Relaxed structures: Im-3m V(100) on P-62m TaN(11-20)

3 cells of V(100) on 1 of TaN(11-20), with [001] along [0001]; the film is strained by +0.6% and −2.5% in the plane and +1.0% along its normal. The learned potential PET-MAD placed the film on the substrate, for up to three pairs of terminations. DFT then relaxed up to 6 Å on each side of the interface, with the rest of the substrate held and the rest of the film rigid, and the same atoms of each slab alone.

The interface (N15Ta15V24), relaxed in r2SCAN+rVV10:
54
Lattice="2.905 0 0 0 8.9941 0 0 0 38.4" pbc="T T F"
Ta 0.001 0.013 7.535
N 0.002 4.512 7.79
Ta 1.455 2.999 7.889
Ta 1.452 6.022 7.881
N 0.003 1.608 8.729
N 0 7.407 8.725
Ta 0 4.498 10.166
Ta 1.455 1.494 10.328
Ta 1.454 7.506 10.328
N 0.001 0.003 10.891
N 0.001 2.785 11.275
N 0.002 6.211 11.272
Ta 0 0 12.889
Ta 1.452 2.998 12.889
Ta 1.452 5.996 12.889
N 0 4.497 13.446
N 0 1.766 13.909
N 0 7.228 13.909
Ta 1.453 1.496 15.489
Ta 0 4.497 15.48
Ta 1.453 7.498 15.489
N 0 0 16.036
N 0 2.742 16.491
N 0.001 6.251 16.49
Ta 1.453 2.983 18.069
Ta 1.453 6.009 18.069
Ta 0.001 8.993 18.1
N 0.002 4.496 18.83
N 0.001 1.795 19.078
N 0.001 7.197 19.078
V 1.453 1.341 20.394
V 1.453 7.65 20.394
V 1.465 4.495 20.498
V 0.004 2.99 22.014
V 0.004 5.999 22.013
V 0.001 8.991 22.086
V 1.454 1.521 23.481
V 1.457 4.494 23.482
V 1.454 7.466 23.481
V 0.004 3.004 25.021
V 0.004 5.982 25.02
V 0.003 8.99 25.027
V 1.457 1.495 26.495
V 1.457 4.493 26.495
V 1.457 7.491 26.495
V 0.004 2.993 28.032
V 0.004 5.991 28.032
V 0.004 8.989 28.032
V 1.456 1.49 29.541
V 1.456 4.489 29.541
V 1.456 7.487 29.541
V 0.001 2.987 30.9
V 0.001 5.985 30.9
V 0.001 8.983 30.9

The strained slab of Im-3m V(100) alone (V24), relaxed in r2SCAN+rVV10:
24
Lattice="2.905 0 0 0 8.9941 0 0 0 24" pbc="T T F"
V 1.466 1.482 6.895
V 1.466 4.48 6.895
V 1.466 7.478 6.895
V 0.015 2.983 8.226
V 0.015 5.981 8.226
V 0.015 8.979 8.226
V 1.469 1.484 9.717
V 1.469 4.482 9.717
V 1.469 7.48 9.717
V 0.017 2.985 11.269
V 0.017 5.983 11.269
V 0.017 8.981 11.269
V 1.47 1.487 12.729
V 1.47 4.485 12.729
V 1.47 7.483 12.729
V 0.017 2.985 14.266
V 0.017 5.983 14.266
V 0.017 8.981 14.266
V 1.47 1.482 15.775
V 1.47 4.481 15.775
V 1.47 7.479 15.775
V 0.015 2.979 17.134
V 0.015 5.977 17.134
V 0.015 8.975 17.134
